Relaxed structures from a DFT study of a Si vacancy near the interface of pseudomorphic Si0.5Ge0.5 on Si(001)

They can include metastable forms and reference structures, such as a clean host or a free molecule. Learned potentials proposed many of the starting structures, and made any amorphous part.

A periodic cell (Ge60Si179, charge -3, net moment 1 μB), relaxed in r2SCAN:
239
Lattice="12.174 0 0 0 12.174 0 0 0 33.1968" pbc="T T T"
Ge 7.908 0.596 0.7
Si 11.587 1.819 0.684
Si 3.043 3.024 0.739
Si 6.672 4.266 0.681
Ge 10.343 5.472 0.677
Ge 1.831 6.672 0.727
Si 5.464 7.967 0.698
Ge 9.115 9.164 0.711
Ge 0.626 10.313 0.71
Si 4.266 11.574 0.735
Ge 0.025 0.024 2.123
Si 3.652 1.21 2.122
Ge 7.249 2.454 2.119
Ge 10.995 3.629 2.111
Si 2.413 4.817 2.123
Ge 6.074 6.111 2.063
Ge 9.785 7.319 2.141
Si 1.227 8.5 2.137
Si 4.893 9.765 2.107
Si 8.481 10.963 2.138
Si 1.864 0.619 3.526
Si 5.444 1.792 3.528
Ge 9.126 3.044 3.535
Si 0.626 4.261 3.531
Ge 4.229 5.477 3.511
Ge 7.899 6.731 3.539
Si 11.635 7.883 3.53
Ge 3.057 9.153 3.521
Si 6.683 10.365 3.522
Ge 10.319 11.56 3.52
Si 6.082 0.001 4.912
Si 0.024 6.068 4.899
Si 3.649 7.308 4.912
Si 7.289 8.566 4.908
Ge 10.995 9.705 4.92
Si 2.469 11.009 4.916
Ge 9.726 1.214 5.005
Ge 1.224 2.431 4.955
Ge 4.863 3.62 4.954
Ge 8.497 4.875 4.979
Si 7.851 0.618 6.342
Ge 1.845 6.665 6.322
Ge 5.477 7.907 6.301
Ge 9.123 9.095 6.337
Ge 0.65 10.424 6.346
Si 4.269 11.6 6.29
Si 11.578 1.821 6.391
Si 3.038 3.06 6.378
Si 6.686 4.221 6.367
Ge 10.396 5.481 6.362
Si 7.268 2.417 7.732
Si 10.995 3.631 7.743
Ge 1.21 8.528 7.75
Ge 4.859 9.781 7.714
Ge 8.553 10.992 7.741
Si 0.013 0.042 7.799
Ge 3.661 1.22 7.757
Si 2.465 4.856 7.761
Ge 6.084 6.054 7.765
Si 9.724 7.285 7.771
Ge 9.134 3.019 9.097
Si 7.925 6.696 9.132
Si 1.827 0.625 9.177
Si 5.489 1.868 9.16
Ge 0.636 4.243 9.175
Si 4.246 5.451 9.166
Ge 11.535 7.907 9.191
Ge 3.044 9.155 9.194
Ge 6.702 10.374 9.168
Si 10.387 11.552 9.156
Si 4.839 3.649 10.547
Ge 8.521 4.879 10.531
Ge 6.114 0.07 10.594
Ge 9.745 1.185 10.57
Si 1.277 2.42 10.592
Si 0.042 6.084 10.579
Ge 3.669 7.271 10.606
Ge 7.319 8.497 10.576
Si 10.925 9.754 10.566
Si 2.413 11.001 10.55
Ge 0.595 10.371 11.949
Si 7.942 0.623 12.028
Ge 11.617 1.809 11.988
Si 3.069 3.046 11.982
Ge 6.671 4.229 11.963
Ge 10.381 5.493 11.961
Si 1.827 6.643 11.992
Si 5.501 7.901 11.996
Si 9.131 9.181 11.966
Ge 4.221 11.609 11.974
Si 3.68 1.262 13.39
Si 7.34 2.44 13.386
Ge 10.948 3.649 13.426
Si 2.441 4.845 13.384
Ge 6.068 6.084 13.426
Ge 9.696 7.341 13.38
Ge 1.224 8.496 13.364
Ge 4.921 9.753 13.377
Si 8.58 10.975 13.363
Si 12.161 12.151 13.405
Ge 1.838 0.62 14.754
Ge 5.539 1.779 14.824
Si 9.116 3.004 14.802
Si 0.632 4.263 14.771
Si 4.228 5.439 14.81
Si 7.915 6.661 14.817
Ge 11.537 7.971 14.827
Ge 3.083 9.096 14.81
Ge 6.761 10.454 14.822
Si 10.342 11.624 14.774
Ge 1.144 2.437 16.214
Si 4.875 3.64 16.181
Si 8.502 4.824 16.163
Ge 12.171 6.069 16.194
Si 3.67 7.251 16.2
Ge 7.342 8.524 16.192
Si 10.934 9.835 16.186
Ge 2.524 10.986 16.228
Si 6.444 0.124 16.348
Ge 9.348 1.089 16.257
Si 11.38 1.784 17.506
Si 4.454 11.619 17.541
Si 3.056 3.028 17.557
Si 6.722 4.136 17.569
Si 10.293 5.471 17.557
Si 1.846 6.696 17.574
Si 5.484 7.88 17.565
Si 9.122 9.281 17.605
Si 0.603 10.384 17.557
Si 7.347 2.169 18.825
Si 8.395 11.212 18.835
Si 12.12 0.027 18.906
Si 3.683 1.205 18.918
Si 10.9 3.625 18.904
Si 2.437 4.852 18.919
Si 6.107 6.021 18.891
Si 9.721 7.359 18.882
Si 1.209 8.538 18.904
Si 4.896 9.742 18.909
Si 1.812 0.612 20.238
Si 9.059 3.005 20.238
Si 0.58 4.243 20.246
Si 10.273 11.569 20.236
Si 5.513 1.833 20.263
Si 4.271 5.464 20.269
Si 7.912 6.696 20.256
Si 11.552 7.915 20.259
Si 3.047 9.145 20.252
Si 6.727 10.356 20.262
Si 9.73 1.219 21.625
Si 1.21 2.43 21.617
Si 4.871 3.64 21.633
Si 8.515 4.854 21.605
Si 12.162 6.079 21.611
Si 3.652 7.306 21.61
Si 7.297 8.52 21.622
Si 10.931 9.753 21.604
Si 2.419 10.964 21.616
Si 6.068 12.165 21.627
Si 7.902 0.602 22.982
Si 11.556 1.825 22.982
Si 3.035 3.045 22.983
Si 6.694 4.265 22.985
Si 10.337 5.471 22.976
Si 1.82 6.693 22.969
Si 5.473 7.91 22.983
Si 9.124 9.123 22.982
Si 0.589 10.347 22.972
Si 4.245 11.567 22.986
Si 3.64 1.219 24.347
Si 7.3 2.432 24.344
Si 10.953 3.652 24.345
Si 2.425 4.871 24.342
Si 6.079 6.085 24.349
Si 9.735 7.299 24.343
Si 1.208 8.52 24.334
Si 4.857 9.737 24.342
Si 8.514 10.952 24.344
Si 12.166 12.172 24.343
Si 1.816 0.611 25.708
Si 5.472 1.826 25.704
Si 9.126 3.04 25.707
Si 0.601 4.267 25.71
Si 4.252 5.473 25.707
Si 7.909 6.693 25.709
Si 11.56 7.912 25.706
Si 3.033 9.126 25.702
Si 6.687 10.343 25.705
Si 10.34 11.562 25.707
Si 9.735 1.215 27.072
Si 1.212 2.439 27.07
Si 4.864 3.648 27.07
Si 8.517 4.865 27.072
Si 12.168 6.09 27.075
Si 3.643 7.301 27.066
Si 7.298 8.519 27.07
Si 10.952 9.739 27.071
Si 2.429 10.956 27.063
Si 6.08 12.171 27.065
Si 7.905 0.607 28.43
Si 11.563 1.828 28.433
Si 3.039 3.044 28.434
Si 6.691 4.255 28.434
Si 10.342 5.477 28.435
Si 1.822 6.699 28.436
Si 5.471 7.905 28.427
Si 9.123 9.131 28.434
Si 0.608 10.352 28.429
Si 4.254 11.564 28.428
Si 0.008 0.004 29.796
Si 3.647 1.215 29.795
Si 7.295 2.426 29.8
Si 10.956 3.651 29.799
Si 2.436 4.873 29.798
Si 6.077 6.08 29.795
Si 9.727 7.302 29.796
Si 1.216 8.531 29.796
Si 4.865 9.733 29.784
Si 8.516 10.96 29.797
Si 11.558 7.918 31.147
Si 10.353 11.573 31.149
Si 1.834 0.606 31.172
Si 5.464 1.826 31.166
Si 9.127 3.036 31.157
Si 0.616 4.254 31.158
Si 4.258 5.479 31.172
Si 7.896 6.696 31.16
Si 3.047 9.134 31.159
Si 6.682 10.349 31.151
Si 9.766 1.221 32.521
Si 1.234 2.435 32.536
Si 4.845 3.646 32.54
Si 8.484 4.854 32.508
Si 0.004 6.091 32.49
Si 3.668 7.318 32.526
Si 7.276 8.524 32.515
Si 10.955 9.747 32.5
Si 2.472 10.959 32.532
Si 6.055 12.164 32.517

A periodic cell (Ge60Si179, charge -2), relaxed in r2SCAN:
239
Lattice="12.174 0 0 0 12.174 0 0 0 33.1968" pbc="T T T"
Ge 7.913 0.6 0.701
Si 11.594 1.822 0.684
Si 3.048 3.026 0.74
Si 6.678 4.269 0.68
Ge 10.349 5.475 0.676
Ge 1.838 6.674 0.724
Si 5.469 7.968 0.696
Ge 9.121 9.167 0.709
Ge 0.632 10.316 0.709
Si 4.272 11.577 0.734
Ge 0.028 0.026 2.123
Si 3.656 1.212 2.124
Ge 7.254 2.458 2.12
Ge 10.998 3.632 2.11
Si 2.417 4.821 2.122
Ge 6.077 6.114 2.063
Ge 9.788 7.321 2.138
Si 1.232 8.501 2.133
Si 4.897 9.767 2.106
Si 8.486 10.966 2.136
Si 1.866 0.618 3.528
Si 5.448 1.799 3.532
Ge 9.129 3.048 3.535
Si 0.628 4.264 3.531
Ge 4.232 5.48 3.511
Ge 7.902 6.735 3.537
Si 11.638 7.886 3.526
Ge 3.061 9.154 3.519
Si 6.687 10.368 3.52
Ge 10.322 11.561 3.521
Si 6.084 0.003 4.912
Si 0.024 6.072 4.899
Si 3.65 7.311 4.913
Si 7.29 8.568 4.908
Ge 10.997 9.705 4.92
Si 2.468 11.006 4.92
Ge 9.727 1.217 5.004
Ge 1.226 2.434 4.955
Ge 4.867 3.628 4.959
Ge 8.499 4.88 4.978
Si 7.852 0.623 6.343
Ge 1.843 6.671 6.322
Ge 5.478 7.907 6.301
Ge 9.125 9.098 6.337
Si 4.27 11.599 6.29
Si 11.578 1.822 6.388
Si 3.038 3.064 6.377
Si 6.69 4.232 6.373
Ge 10.396 5.485 6.361
Ge 0.648 10.418 6.353
Si 7.269 2.424 7.732
Si 10.991 3.633 7.74
Ge 4.854 9.777 7.713
Ge 8.552 10.994 7.739
Si 0.009 0.042 7.797
Ge 3.661 1.221 7.752
Si 2.464 4.864 7.756
Ge 6.092 6.067 7.778
Si 9.723 7.287 7.774
Ge 1.2 8.522 7.765
Ge 9.132 3.024 9.099
Si 1.825 0.625 9.169
Si 5.486 1.87 9.155
Ge 0.632 4.25 9.167
Si 4.245 5.455 9.163
Si 7.933 6.715 9.154
Ge 11.521 7.897 9.213
Ge 3.039 9.153 9.198
Ge 6.701 10.368 9.162
Si 10.383 11.557 9.159
Si 4.835 3.65 10.541
Ge 8.523 4.885 10.538
Si 2.408 11.004 10.548
Ge 6.112 0.063 10.578
Ge 9.744 1.19 10.573
Si 1.268 2.425 10.573
Si 0.021 6.062 10.601
Ge 3.666 7.267 10.61
Ge 7.341 8.527 10.608
Si 10.917 9.759 10.575
Ge 0.591 10.374 11.947
Si 7.927 0.622 12.016
Ge 11.623 1.819 11.98
Si 3.053 3.054 11.962
Ge 6.668 4.225 11.958
Ge 10.367 5.453 12.008
Si 1.816 6.637 11.992
Si 5.506 7.895 11.991
Si 9.145 9.242 12.026
Ge 4.223 11.609 11.96
Si 3.651 1.266 13.357
Si 7.354 2.438 13.378
Si 2.405 4.833 13.384
Ge 6.066 6.074 13.422
Ge 9.696 7.348 13.382
Ge 1.219 8.498 13.355
Ge 4.928 9.749 13.36
Si 8.666 11.09 13.449
Si 12.143 12.155 13.398
Ge 10.863 3.566 13.497
Ge 1.822 0.642 14.729
Ge 5.497 1.819 14.757
Si 0.586 4.245 14.771
Si 4.207 5.44 14.792
Si 7.939 6.579 14.808
Ge 11.521 8.04 14.827
Ge 3.082 9.101 14.793
Ge 6.798 10.412 14.779
Si 9.108 2.63 14.912
Si 10.364 11.997 14.906
Si 8.543 4.675 16.11
Si 10.926 9.98 16.141
Si 6.224 0.066 16.217
Ge 1.077 2.409 16.231
Si 4.842 3.645 16.17
Ge 12.155 6.089 16.174
Si 3.661 7.254 16.184
Ge 7.359 8.475 16.172
Ge 2.477 10.988 16.196
Ge 8.247 0.86 17.381
Si 11.262 1.576 17.406
Si 3.019 3.028 17.536
Si 6.687 4.258 17.522
Si 10.302 5.392 17.526
Si 5.475 7.908 17.54
Si 9.19 9.191 17.542
Si 4.364 11.608 17.54
Si 1.839 6.688 17.557
Si 0.596 10.374 17.559
Si 10.923 3.511 18.817
Si 8.55 11.056 18.841
Si 0.005 0.024 18.916
Si 3.669 1.225 18.907
Si 7.284 2.448 18.911
Si 2.43 4.848 18.906
Si 6.092 6.086 18.887
Si 9.756 7.292 18.854
Si 1.22 8.527 18.887
Si 4.895 9.755 18.89
Si 0.567 4.207 20.206
Si 7.928 6.709 20.238
Si 11.57 7.891 20.245
Si 3.054 9.144 20.244
Si 6.74 10.38 20.222
Si 1.84 0.607 20.261
Si 5.478 1.843 20.274
Si 9.116 3.055 20.258
Si 4.265 5.471 20.256
Si 10.358 11.553 20.264
Si 6.094 0.002 21.612
Si 9.736 1.217 21.611
Si 1.222 2.433 21.614
Si 4.869 3.659 21.635
Si 8.535 4.885 21.615
Si 0.001 6.052 21.589
Si 3.659 7.309 21.604
Si 7.319 8.541 21.596
Si 10.96 9.723 21.614
Si 2.445 10.957 21.621
Si 7.918 0.608 22.979
Si 11.565 1.824 22.973
Si 3.039 3.052 22.985
Si 6.708 4.27 22.979
Si 10.357 5.482 22.98
Si 1.826 6.685 22.957
Si 5.492 7.921 22.962
Si 9.137 9.125 22.98
Si 0.612 10.341 22.974
Si 4.273 11.563 22.979
Si 3.657 1.219 24.336
Si 7.312 2.437 24.339
Si 10.962 3.652 24.339
Si 2.435 4.876 24.344
Si 6.095 6.095 24.337
Si 9.748 7.304 24.346
Si 1.221 8.513 24.33
Si 4.88 9.737 24.338
Si 8.528 10.955 24.34
Si 0.002 12.172 24.336
Si 1.83 0.611 25.697
Si 5.483 1.829 25.698
Si 9.138 3.042 25.704
Si 0.61 4.268 25.706
Si 4.267 5.482 25.699
Si 7.92 6.694 25.706
Si 11.573 7.916 25.706
Si 3.049 9.126 25.693
Si 6.703 10.344 25.703
Si 10.352 11.565 25.704
Si 6.092 0 27.06
Si 9.746 1.217 27.07
Si 1.224 2.44 27.063
Si 4.877 3.653 27.063
Si 8.527 4.866 27.07
Si 0.003 6.091 27.073
Si 3.656 7.305 27.062
Si 7.312 8.52 27.069
Si 10.963 9.742 27.07
Si 2.441 10.956 27.055
Si 7.914 0.609 28.428
Si 11.576 1.829 28.429
Si 3.051 3.048 28.427
Si 6.7 4.256 28.433
Si 10.351 5.479 28.434
Si 1.832 6.701 28.432
Si 5.481 7.908 28.424
Si 9.134 9.133 28.434
Si 0.62 10.355 28.425
Si 4.264 11.566 28.421
Si 0.019 0.006 29.793
Si 3.656 1.219 29.788
Si 7.304 2.429 29.799
Si 10.966 3.652 29.796
Si 2.446 4.875 29.793
Si 6.086 6.083 29.792
Si 9.736 7.304 29.796
Si 1.225 8.533 29.792
Si 4.874 9.737 29.78
Si 8.525 10.963 29.796
Si 11.568 7.921 31.145
Si 6.689 10.351 31.149
Si 10.362 11.576 31.147
Si 1.843 0.609 31.167
Si 5.471 1.828 31.163
Si 9.136 3.038 31.155
Si 0.626 4.257 31.155
Si 4.266 5.481 31.168
Si 7.904 6.698 31.157
Si 3.055 9.136 31.155
Si 9.772 1.223 32.521
Si 1.242 2.437 32.534
Si 4.851 3.649 32.539
Si 8.491 4.856 32.506
Si 0.012 6.093 32.489
Si 3.674 7.321 32.523
Si 7.283 8.526 32.514
Si 10.962 9.749 32.499
Si 2.478 10.961 32.53
Si 6.062 12.167 32.517

A periodic cell (Ge60Si179, charge -2), relaxed in r2SCAN:
239
Lattice="12.174 0 0 0 12.174 0 0 0 33.1968" pbc="T T T"
Ge 7.901 0.597 0.699
Si 11.582 1.82 0.684
Si 3.036 3.023 0.737
Si 6.667 4.266 0.679
Ge 10.336 5.473 0.676
Ge 1.825 6.672 0.723
Si 5.456 7.965 0.695
Ge 9.108 9.164 0.709
Ge 0.619 10.314 0.709
Si 4.259 11.573 0.732
Ge 0.023 0.028 2.123
Si 3.65 1.211 2.121
Ge 7.248 2.457 2.12
Ge 10.993 3.632 2.111
Si 2.411 4.82 2.122
Ge 6.071 6.112 2.062
Ge 9.781 7.321 2.14
Si 1.224 8.501 2.133
Si 4.888 9.766 2.105
Si 8.479 10.966 2.136
Si 1.862 0.624 3.529
Si 5.442 1.798 3.53
Ge 9.125 3.049 3.536
Si 0.624 4.266 3.533
Ge 4.227 5.481 3.512
Ge 7.895 6.736 3.538
Si 11.633 7.888 3.529
Ge 3.053 9.156 3.519
Si 6.679 10.37 3.52
Ge 10.317 11.565 3.521
Si 6.083 0.007 4.914
Si 0.026 6.076 4.902
Si 3.65 7.315 4.913
Si 7.287 8.574 4.908
Ge 10.998 9.712 4.921
Si 2.468 11.013 4.919
Ge 9.729 1.221 5.008
Ge 1.229 2.441 4.962
Ge 4.865 3.627 4.958
Ge 8.498 4.883 4.979
Si 7.853 0.628 6.344
Ge 1.848 6.676 6.326
Ge 5.476 7.919 6.303
Ge 9.124 9.107 6.334
Si 4.269 11.608 6.293
Si 11.583 1.828 6.395
Si 3.043 3.074 6.389
Si 6.689 4.23 6.37
Ge 10.396 5.491 6.362
Ge 0.651 10.43 6.354
Si 7.273 2.427 7.737
Si 10.999 3.643 7.745
Ge 4.862 9.794 7.72
Ge 8.556 11.002 7.742
Si 0.02 0.051 7.808
Ge 3.667 1.229 7.762
Si 2.475 4.878 7.773
Ge 6.089 6.069 7.765
Si 9.727 7.298 7.768
Ge 1.218 8.538 7.761
Ge 9.142 3.027 9.102
Si 7.93 6.711 9.132
Si 1.836 0.634 9.188
Si 5.494 1.879 9.165
Ge 0.64 4.257 9.178
Si 4.258 5.485 9.179
Ge 11.536 7.918 9.195
Ge 3.05 9.176 9.209
Ge 6.707 10.389 9.173
Si 10.389 11.565 9.162
Si 4.841 3.668 10.54
Ge 8.519 4.89 10.528
Ge 6.12 0.082 10.604
Ge 9.742 1.191 10.583
Si 1.284 2.436 10.594
Si 0.048 6.098 10.584
Ge 3.701 7.313 10.635
Ge 7.327 8.511 10.578
Si 10.931 9.767 10.571
Si 2.438 11.023 10.578
Si 7.942 0.636 12.048
Ge 11.625 1.811 11.99
Si 3.075 3.061 11.977
Ge 6.673 4.229 11.958
Ge 10.381 5.495 11.96
Si 1.84 6.671 11.988
Si 5.53 7.97 12.043
Si 9.136 9.197 11.967
Ge 0.604 10.385 11.954
Ge 4.243 11.641 12.016
Si 3.751 1.33 13.411
Si 7.248 2.426 13.403
Ge 10.937 3.644 13.427
Si 2.437 4.864 13.366
Ge 6.064 6.093 13.409
Ge 9.707 7.351 13.372
Ge 1.269 8.527 13.372
Si 8.553 10.967 13.378
Si 0.025 12.167 13.421
Ge 5.032 9.851 13.474
Ge 1.901 0.637 14.741
Si 10.362 11.572 14.746
Si 9.054 3.018 14.765
Si 0.629 4.266 14.755
Si 4.215 5.459 14.795
Si 7.914 6.659 14.792
Ge 11.568 7.967 14.806
Ge 3.141 9.141 14.817
Ge 5.587 1.614 14.96
Ge 6.832 10.679 15.042
Si 4.837 3.616 16.095
Si 8.481 4.83 16.148
Ge 7.347 8.531 16.142
Ge 9.431 1.102 16.163
Ge 1.14 2.432 16.185
Ge 0.005 6.065 16.182
Si 3.678 7.271 16.187
Si 11.004 9.818 16.186
Ge 2.693 11.058 16.241
Si 7.204 0.261 17.232
Si 11.393 1.766 17.508
Si 3.045 3.035 17.535
Si 6.63 4.221 17.502
Si 10.296 5.432 17.529
Si 5.495 7.907 17.548
Si 0.703 10.4 17.534
Si 1.853 6.698 17.56
Si 9.182 9.125 17.558
Si 4.673 11.71 17.616
Si 7.175 2.266 18.735
Si 8.379 10.961 18.799
Si 3.645 1.212 18.919
Si 10.884 3.601 18.885
Si 2.42 4.847 18.902
Si 6.071 6.057 18.885
Si 9.742 7.276 18.89
Si 1.215 8.533 18.892
Si 4.878 9.741 18.913
Si 12.121 12.172 18.885
Si 1.785 0.604 20.238
Si 9.011 2.949 20.156
Si 0.563 4.232 20.232
Si 7.897 6.669 20.245
Si 11.558 7.894 20.247
Si 10.244 11.553 20.177
Si 5.445 1.843 20.278
Si 4.246 5.464 20.263
Si 3.034 9.131 20.254
Si 6.693 10.284 20.29
Si 9.688 1.192 21.578
Si 1.186 2.423 21.609
Si 4.848 3.652 21.644
Si 8.478 4.803 21.561
Si 12.153 6.062 21.605
Si 3.631 7.295 21.614
Si 7.293 8.473 21.644
Si 10.898 9.736 21.567
Si 2.401 10.954 21.606
Si 6.061 12.153 21.602
Si 11.52 1.809 22.95
Si 10.307 5.437 22.938
Si 0.558 10.34 22.945
Si 7.883 0.586 22.969
Si 3.01 3.034 22.979
Si 6.679 4.252 22.985
Si 1.803 6.676 22.971
Si 5.453 7.888 22.988
Si 9.116 9.104 22.981
Si 4.234 11.556 22.968
Si 3.626 1.206 24.334
Si 7.285 2.416 24.336
Si 10.928 3.634 24.325
Si 2.409 4.857 24.344
Si 9.72 7.268 24.324
Si 1.18 8.513 24.316
Si 4.843 9.728 24.332
Si 8.498 10.938 24.334
Si 12.138 12.163 24.321
Si 6.067 6.071 24.353
Si 1.795 0.599 25.688
Si 5.455 1.814 25.696
Si 9.11 3.028 25.7
Si 0.578 4.25 25.696
Si 4.238 5.46 25.706
Si 7.897 6.683 25.704
Si 11.541 7.891 25.692
Si 3.011 9.12 25.684
Si 6.671 10.334 25.697
Si 10.322 11.552 25.698
Si 9.722 1.205 27.066
Si 1.196 2.426 27.057
Si 4.853 3.636 27.067
Si 8.505 4.854 27.067
Si 12.154 6.076 27.066
Si 3.626 7.296 27.054
Si 7.286 8.511 27.063
Si 10.934 9.724 27.057
Si 2.411 10.948 27.05
Si 6.066 12.163 27.058
Si 7.89 0.6 28.425
Si 11.551 1.818 28.427
Si 3.024 3.034 28.425
Si 6.679 4.246 28.431
Si 10.33 5.468 28.431
Si 1.809 6.69 28.427
Si 5.455 7.899 28.416
Si 9.109 9.124 28.429
Si 0.591 10.34 28.417
Si 4.238 11.556 28.417
Si 3.635 1.209 29.787
Si 7.286 2.421 29.798
Si 10.947 3.643 29.794
Si 2.427 4.866 29.79
Si 6.065 6.076 29.787
Si 9.716 7.297 29.791
Si 1.204 8.524 29.787
Si 4.853 9.728 29.775
Si 8.505 10.955 29.793
Si 12.171 12.168 29.788
Si 11.548 7.914 31.143
Si 6.67 10.344 31.146
Si 10.343 11.569 31.145
Si 1.823 0.599 31.165
Si 5.452 1.822 31.161
Si 9.119 3.032 31.154
Si 0.608 4.25 31.153
Si 4.248 5.474 31.166
Si 7.885 6.692 31.154
Si 3.036 9.128 31.151
Si 9.759 1.219 32.52
Si 1.228 2.431 32.532
Si 4.839 3.644 32.538
Si 8.478 4.853 32.505
Si 12.172 6.088 32.487
Si 3.66 7.316 32.52
Si 7.269 8.522 32.512
Si 10.947 9.745 32.499
Si 2.463 10.954 32.528
Si 6.048 12.162 32.514
